Relaxed surfaces of ZnInTeAs (Pmn21)

Miller indices refer to the conventional cell with roughly a = 4.3 Å, b = 8.6 Å, c = 6.1 Å. A slab's termination, or an adsorbate's site, needn't be the most stable one. Unless it was free, the lattice is the bulk crystal's, which may come from another functional.

A (010) slab (4 As, 4 In, 4 Te and 4 Zn atoms), relaxed in r2SCAN+rVV10:
16
Lattice="4.298 0 0 0 6.0858 0 0 0 29.4808" pbc="T T F"
Te 0 1.368 7.001
Zn 2.149 2.624 7.758
As 2.149 4.426 9.315
In 0 5.924 9.406
In 2.149 2.873 11.435
As 0 1.367 11.552
Zn 0 0.001 13.541
Te 2.149 4.546 13.739
Te 0 1.503 15.741
Zn 2.149 3.044 15.939
As 2.149 4.409 17.929
In 0 5.916 18.046
In 2.149 2.881 20.075
As 0 1.383 20.166
Zn 0 5.666 21.723
Te 2.149 4.411 22.48
